Relaxed structures: Fm-3m Co(100) on Fm-3m MnSe(100)

9 cells of Co(100) on 2 of MnSe(100), with [01-1] along [01-1]; the film is strained by +2.8% and +2.7% in the plane and −3.0% along its normal. The learned potential PET-MAD placed the film on the substrate, for up to three pairs of terminations. DFT then relaxed up to 6 Å on each side of the interface, with the rest of the substrate held and the rest of the film rigid, and the same atoms of each slab alone.

The interface (Co63Mn36Se36), relaxed in r2SCAN+rVV10:
135
Lattice="0 7.63 0 -7.6391 0 0 0 0 48" pbc="T T F"
Se -5.731 1.881 6.886
Se -1.911 1.881 6.886
Se -5.731 5.695 6.886
Se -1.912 5.695 6.886
Mn -3.822 3.79 7.109
Mn -0.002 3.79 7.109
Mn -3.822 7.606 7.109
Mn -0.003 7.606 7.109
Mn -5.729 1.881 9.637
Mn -1.909 1.881 9.637
Mn -5.729 5.696 9.638
Mn -1.909 5.696 9.638
Se -3.82 3.786 9.746
Se 0 3.786 9.746
Se -3.82 7.6 9.747
Se 0 7.6 9.747
Se -5.729 1.88 12.453
Se -1.91 1.88 12.453
Mn -3.82 3.788 12.453
Mn 0 3.788 12.453
Se -5.729 5.695 12.453
Se -1.91 5.695 12.453
Mn -3.82 7.603 12.453
Mn 0 7.603 12.453
Mn -5.729 1.885 15.152
Mn -1.91 1.885 15.152
Se -3.82 3.792 15.152
Se 0 3.792 15.152
Mn -5.729 5.7 15.152
Mn -1.91 5.7 15.152
Se -3.82 7.607 15.152
Se 0 7.607 15.152
Se -5.729 1.889 17.851
Se -1.91 1.889 17.851
Mn -3.82 3.797 17.851
Mn 0 3.797 17.851
Se -5.729 5.704 17.851
Se -1.91 5.704 17.851
Mn -3.82 7.612 17.851
Mn 0 7.612 17.851
Mn -5.729 1.894 20.55
Mn -1.91 1.894 20.55
Se -3.82 3.801 20.55
Se 0 3.801 20.55
Mn -5.729 5.709 20.55
Mn -1.91 5.709 20.55
Se -3.82 7.616 20.55
Se 0 7.616 20.55
Se -5.729 1.898 23.25
Se -1.91 1.898 23.25
Mn -3.82 3.806 23.25
Mn 0 3.806 23.25
Se -5.729 5.713 23.25
Se -1.91 5.713 23.25
Mn -3.82 7.621 23.25
Mn 0 7.621 23.25
Mn -5.73 1.893 25.821
Mn -1.91 5.747 25.939
Mn -1.909 1.886 25.963
Se -3.784 3.849 25.986
Se -0.035 3.85 25.986
Mn -5.728 5.743 25.972
Se -3.799 7.603 26.001
Se -0.02 7.601 26.001
Se -5.73 1.975 28.364
Se -1.91 1.903 28.664
Mn -7.584 3.751 28.686
Mn -3.876 3.751 28.686
Se -5.73 5.711 28.681
Mn -7.467 0.176 28.887
Mn -3.992 0.176 28.887
Se -1.911 5.708 29.133
Co -5.73 1.856 30.806
Co -3.158 1.886 30.876
Co -0.663 1.886 30.876
Co -5.73 4.44 30.879
Co -5.73 6.942 30.868
Co -3.138 4.468 31.044
Co -0.683 4.468 31.044
Co -3.134 6.922 31.043
Co -0.688 6.922 31.043
Co -6.987 0.62 32.538
Co -4.474 0.62 32.538
Co -6.989 3.133 32.528
Co -4.471 3.133 32.528
Co -1.911 0.645 32.603
Co -1.911 3.132 32.605
Co -6.975 5.69 32.601
Co -4.486 5.69 32.601
Co -1.911 5.687 32.767
Co -5.73 1.879 34.258
Co -3.205 1.88 34.27
Co -0.617 1.88 34.27
Co -5.73 4.398 34.267
Co -3.215 4.393 34.273
Co -0.607 4.393 34.273
Co -5.73 6.983 34.269
Co -3.211 6.992 34.271
Co -0.611 6.992 34.271
Co -7.004 0.607 35.96
Co -4.457 0.607 35.96
Co -1.911 0.607 35.96
Co -7.004 3.15 35.96
Co -4.457 3.15 35.96
Co -1.911 3.15 35.96
Co -7.004 5.693 35.96
Co -4.457 5.693 35.96
Co -1.911 5.693 35.96
Co -5.73 1.878 37.658
Co -3.184 1.878 37.658
Co -0.638 1.878 37.658
Co -5.73 4.422 37.658
Co -3.184 4.422 37.658
Co -0.638 4.422 37.658
Co -5.73 6.965 37.658
Co -3.184 6.965 37.658
Co -0.638 6.965 37.658
Co -7.004 0.607 39.355
Co -4.457 0.607 39.355
Co -1.911 0.607 39.355
Co -7.004 3.15 39.355
Co -4.457 3.15 39.355
Co -1.911 3.15 39.355
Co -7.004 5.693 39.355
Co -4.457 5.693 39.355
Co -1.911 5.693 39.355
Co -5.73 1.878 41.053
Co -3.184 1.878 41.053
Co -0.638 1.878 41.053
Co -5.73 4.422 41.053
Co -3.184 4.422 41.053
Co -0.638 4.422 41.053
Co -5.73 6.965 41.053
Co -3.184 6.965 41.053
Co -0.638 6.965 41.053

The strained slab of Fm-3m Co(100) alone (Co63), relaxed in r2SCAN+rVV10:
63
Lattice="0 7.63 0 -7.6391 0 0 0 0 24" pbc="T T F"
Co -5.731 1.89 6.95
Co -3.185 1.89 6.95
Co -0.638 1.89 6.95
Co -5.731 4.434 6.95
Co -3.185 4.434 6.95
Co -0.638 4.434 6.95
Co -5.731 6.977 6.95
Co -3.185 6.977 6.95
Co -0.638 6.977 6.95
Co -7.005 0.619 8.607
Co -4.458 0.619 8.607
Co -1.912 0.619 8.607
Co -7.005 3.162 8.607
Co -4.458 3.162 8.607
Co -1.912 3.162 8.607
Co -7.005 5.705 8.607
Co -4.458 5.705 8.607
Co -1.912 5.705 8.607
Co -5.731 1.89 10.304
Co -3.185 1.89 10.304
Co -0.638 1.89 10.304
Co -5.731 4.434 10.304
Co -3.185 4.434 10.304
Co -0.638 4.434 10.304
Co -5.731 6.977 10.304
Co -3.185 6.977 10.304
Co -0.638 6.977 10.304
Co -7.005 0.619 12
Co -4.458 0.619 12
Co -1.912 0.619 12
Co -7.005 3.162 12
Co -4.458 3.162 12
Co -1.912 3.162 12
Co -7.005 5.705 12
Co -4.458 5.705 12
Co -1.912 5.705 12
Co -5.731 1.89 13.698
Co -3.185 1.89 13.698
Co -0.638 1.89 13.698
Co -5.731 4.434 13.698
Co -3.185 4.434 13.698
Co -0.638 4.434 13.698
Co -5.731 6.977 13.698
Co -3.185 6.977 13.698
Co -0.638 6.977 13.698
Co -7.005 0.619 15.396
Co -4.458 0.619 15.396
Co -1.912 0.619 15.396
Co -7.005 3.162 15.396
Co -4.458 3.162 15.396
Co -1.912 3.162 15.396
Co -7.005 5.705 15.396
Co -4.458 5.705 15.396
Co -1.912 5.705 15.396
Co -5.731 1.89 17.094
Co -3.185 1.89 17.094
Co -0.638 1.89 17.094
Co -5.731 4.434 17.094
Co -3.185 4.434 17.094
Co -0.638 4.434 17.094
Co -5.731 6.977 17.094
Co -3.185 6.977 17.094
Co -0.638 6.977 17.094
